Relaxed structures: bilayer SiAs2

The layers stand free in vacuum.

One layer alone (8 As and 4 Si atoms), relaxed in r2SCAN+rVV10:
12
Lattice="3.6425 0 0 0 10.3074 0 0 0 29.16" pbc="T T F"
As 1.821 2.453 15.342
As 0 5.638 16.241
As 0 1.126 16.355
Si 1.821 4.267 16.876
As 1.821 8.625 17.57
Si 0 7.177 18.05
Si 0 2.023 18.618
As 1.821 3.471 19.097
Si 1.821 9.421 19.791
As 0 6.279 20.312
As 0 0.484 20.426
As 1.821 7.607 21.324
